Relaxed crystal structures

Na3Cu3As2 (R-3m), relaxed in r2SCAN+rVV10:
{"group": "R-3m", "cell": {"a": 5.176, "c": 19.626}, "sites": [["Na", "3b", 0, 0, 0.5], ["Na", "6c", 0, 0, 0.0893], ["Cu", "9e", 0.5, 0, 0], ["As", "6c", 0, 0, 0.2412]]}

CsNa2Cu3As2 (R-3m), relaxed in r2SCAN+rVV10:
{"group": "R-3m", "cell": {"a": 5.245, "c": 23.521}, "sites": [["Cs", "3b", 0, 0, 0.5], ["Na", "6c", 0, 0, 0.0699], ["Cu", "9e", 0.5, 0, 0], ["As", "6c", 0, 0, 0.2568]]}

CsK2Cu3As2 (R-3m), relaxed in r2SCAN+rVV10:
{"group": "R-3m", "cell": {"a": 5.8, "c": 20.814}, "sites": [["Cs", "3b", 0, 0, 0.5], ["K", "6c", 0, 0, 0.0885], ["Cu", "9e", 0.5, 0, 0], ["As", "6c", 0, 0, 0.2554]]}

K2NaCu3As2 (R3m), relaxed in r2SCAN:
{"group": "R3m", "cell": {"a": 5.536, "c": 20.476}, "sites": [["K", "3a", 0, 0, 0.5], ["K", "3a", 0, 0, 0.0887], ["Na", "3a", 0, 0, 0.9122], ["Cu", "9b", 0.4987, 0.5013, -0.0022], ["As", "3a", 0, 0, 0.2473], ["As", "3a", 0, 0, 0.7476]]}

K3CuAu2As2 (C2/m), relaxed in r2SCAN:
{"group": "C2/m", "cell": {"a": 9.959, "b": 6.211, "c": 7.535, "beta": 114.98}, "sites": [["K", "2d", 0, 0.5, 0.5], ["K", "4i", 0.0832, 0, 0.2614], ["Cu", "2b", 0, 0.5, 0], ["Au", "4e", 0.25, 0.25, 0], ["As", "4i", 0.2622, 0, 0.7443]]}

Cs3CuAu2As2 (C2/m), relaxed in r2SCAN:
{"group": "C2/m", "cell": {"a": 10.917, "b": 6.726, "c": 7.899, "beta": 116.3}, "sites": [["Cs", "2d", 0, 0.5, 0.5], ["Cs", "4i", 0.0856, 0, 0.2653], ["Cu", "2b", 0, 0.5, 0], ["Au", "4e", 0.25, 0.25, 0], ["As", "4i", 0.2717, 0, 0.7801]]}

K3CuAg2As2 (C2/m), relaxed in r2SCAN:
{"group": "C2/m", "cell": {"a": 10.022, "b": 6.013, "c": 7.84, "beta": 116.08}, "sites": [["K", "2d", 0, 0.5, 0.5], ["K", "4i", 0.0859, 0, 0.2734], ["Cu", "2b", 0, 0.5, 0], ["Ag", "4e", 0.25, 0.25, 0], ["As", "4i", 0.2635, 0, 0.7443]]}

K3Cu2AuAs2 (C2/m), relaxed in r2SCAN+rVV10:
{"group": "C2/m", "cell": {"a": 10.203, "b": 5.644, "c": 7.628, "beta": 116.49}, "sites": [["K", "2d", 0, 0.5, 0.5], ["K", "4i", 0.0936, 0, 0.2658], ["Au", "2b", 0, 0.5, 0], ["Cu", "4e", 0.25, 0.25, 0], ["As", "4i", 0.2353, 0, 0.7478]]}

K3CuAu2As2 (C2/m), relaxed in r2SCAN+rVV10:
{"group": "C2/m", "cell": {"a": 9.854, "b": 6.106, "c": 7.521, "beta": 115.18}, "sites": [["K", "2d", 0, 0.5, 0.5], ["K", "4i", 0.0836, 0, 0.261], ["Cu", "2b", 0, 0.5, 0], ["Au", "4e", 0.25, 0.25, 0], ["As", "4i", 0.2604, 0, 0.7401]]}
